Relaxed crystal structures

Bi4Se2S (R-3m), relaxed in r2SCAN+rVV10:
{"group": "R-3m", "cell": {"a": 4.229, "c": 40.574}, "sites": [["Bi", "6c", 0, 0, 0.1452], ["Bi", "6c", 0, 0, 0.2907], ["Se", "6c", 0, 0, 0.4136], ["S", "3a", 0, 0, 0]]}

SnNb2S4 (R-3m), relaxed in r2SCAN+rVV10:
{"group": "R-3m", "cell": {"a": 3.342, "c": 43.716}, "sites": [["Sn", "3a", 0, 0, 0], ["S", "6c", 0, 0, 0.0633], ["Nb", "6c", 0, 0, 0.4324], ["S", "6c", 0, 0, 0.134]]}

HgNb2S4 (R-3m), relaxed in r2SCAN+rVV10:
{"group": "R-3m", "cell": {"a": 3.323, "c": 45.438}, "sites": [["Hg", "3a", 0, 0, 0], ["S", "6c", 0, 0, 0.0662], ["Nb", "6c", 0, 0, 0.434], ["S", "6c", 0, 0, 0.1348]]}

AuNb2S4 (R-3m), relaxed in r2SCAN+rVV10:
{"group": "R-3m", "cell": {"a": 3.354, "c": 40.705}, "sites": [["Au", "3a", 0, 0, 0], ["S", "6c", 0, 0, 0.0567], ["Nb", "6c", 0, 0, 0.428], ["S", "6c", 0, 0, 0.1319]]}

Nb2PdS4 (R-3m), relaxed in r2SCAN+rVV10:
{"group": "R-3m", "cell": {"a": 3.316, "c": 40.798}, "sites": [["Pd", "3a", 0, 0, 0], ["S", "6c", 0, 0, 0.0558], ["Nb", "6c", 0, 0, 0.4275], ["S", "6c", 0, 0, 0.1318]]}

TlNb2S4 (R-3m), relaxed in r2SCAN+rVV10:
{"group": "R-3m", "cell": {"a": 3.349, "c": 45.126}, "sites": [["Tl", "3a", 0, 0, 0], ["S", "6c", 0, 0, 0.0664], ["Nb", "6c", 0, 0, 0.4343], ["S", "6c", 0, 0, 0.1348]]}

TlNb2S4 (R-3m), no spin, relaxed in r2SCAN+rVV10:
{"group": "R-3m", "cell": {"a": 3.359, "c": 43.299}, "sites": [["Tl", "3a", 0, 0, 0], ["S", "6c", 0, 0, 0.7287], ["Nb", "6c", 0, 0, 0.4316], ["S", "6c", 0, 0, 0.8]]}

BiNb2S4 (R-3m), relaxed in r2SCAN+rVV10:
{"group": "R-3m", "cell": {"a": 3.375, "c": 43.732}, "sites": [["Bi", "3a", 0, 0, 0], ["S", "6c", 0, 0, 0.0642], ["Nb", "6c", 0, 0, 0.4329], ["S", "6c", 0, 0, 0.1342]]}

BiNb2S4 (R-3m), relaxed in optB88-vdW:
{"group": "R-3m", "cell": {"a": 3.393, "c": 44.065}, "sites": [["Bi", "3a", 0, 0, 0], ["S", "6c", 0, 0, 0.0645], ["Nb", "6c", 0, 0, 0.4331], ["S", "6c", 0, 0, 0.1345]]}

HgNb2S4 (R-3m), relaxed in r2SCAN+rVV10:
{"group": "R-3m", "cell": {"a": 3.331, "c": 44.633}, "sites": [["Hg", "3a", 0, 0, 0], ["S", "6c", 0, 0, 0.7309], ["Nb", "6c", 0, 0, 0.4327], ["S", "6c", 0, 0, 0.8008]]}

Zn2InS4 (R-3m), relaxed in r2SCAN+rVV10:
{"group": "R-3m", "cell": {"a": 3.795, "c": 34.412}, "sites": [["In", "3a", 0, 0, 0], ["S", "6c", 0, 0, 0.3744], ["Zn", "6c", 0, 0, 0.4425], ["S", "6c", 0, 0, 0.1299]]}

PbNb2S4 (R-3m), relaxed in r2SCAN+rVV10:
{"group": "R-3m", "cell": {"a": 3.363, "c": 44.358}, "sites": [["Pb", "3a", 0, 0, 0], ["S", "6c", 0, 0, 0.0651], ["Nb", "6c", 0, 0, 0.4335], ["S", "6c", 0, 0, 0.1343]]}

BiNb2S4 (Pmc21), relaxed in r2SCAN+rVV10:
{"group": "Pmc2_1", "cell": {"a": 8.551, "b": 6.711, "c": 5.684}, "sites": [["Bi", "2a", 0, 0.1363, 0], ["Nb", "2b", 0.5, 0.1361, 0.3461], ["Nb", "2b", 0.5, 0.6188, 0.3397], ["S", "4c", 0.323, 0.1237, 0.0066], ["S", "4c", 0.3132, 0.6239, 0.0099]]}

BiNb2S4 (Imm2), relaxed in r2SCAN+rVV10:
{"group": "Imm2", "cell": {"a": 3.345, "b": 15.16, "c": 5.825}, "sites": [["Bi", "2a", 0, 0, 0], ["Nb", "4d", 0, 0.2496, 0.0848], ["S", "4d", 0, 0.1476, 0.7442], ["S", "4d", 0, 0.3534, 0.7566]]}

BiNb2S4 (C2/m), relaxed in r2SCAN+rVV10:
{"group": "C2/m", "cell": {"a": 5.766, "b": 9.984, "c": 31.97, "beta": 93.44}, "sites": [["Bi", "4g", 0, 0.3333, 0], ["Bi", "8j", 0.0909, 0.3333, 0.271], ["Nb", "4i", 0.7197, 0, 0.1355], ["Nb", "8j", 0.7081, 0.3372, 0.1355], ["Nb", "4i", 0.4642, 0, 0.4072], ["Nb", "8j", 0.4708, 0.3356, 0.4072], ["S", "4i", 0.0286, 0, 0.0854], ["S", "8j", 0.0294, 0.3333, 0.0877], ["S", "4i", 0.0619, 0, 0.1856], ["S", "8j", 0.0612, 0.3333, 0.1835], ["S", "4i", 0.1187, 0, 0.357], ["S", "8j", 0.1192, 0.3333, 0.3586], ["S", "4i", 0.1518, 0, 0.4558], ["S", "8j", 0.1512, 0.3333, 0.4549]]}

BiNb2S4 (C2), relaxed in r2SCAN+rVV10:
{"group": "C2", "cell": {"a": 5.778, "b": 10.009, "c": 15.872, "beta": 97.17}, "sites": [["Bi", "2a", 0, 0, 0], ["Bi", "2a", 0, 0.3335, 0], ["Bi", "2b", 0, 0.8378, 0.5], ["Nb", "4c", 0.0731, 0.5035, 0.725], ["Nb", "4c", 0.0733, 0.8327, 0.7249], ["Nb", "4c", 0.0793, 0.1681, 0.725], ["S", "4c", 0.0568, 0.6684, 0.1747], ["S", "4c", 0.0579, 0.0015, 0.1778], ["S", "4c", 0.058, 0.335, 0.1778], ["S", "4c", 0.1192, 0.3349, 0.3742], ["S", "4c", 0.1284, 0.0047, 0.3742], ["S", "4c", 0.1294, 0.6648, 0.3757]]}
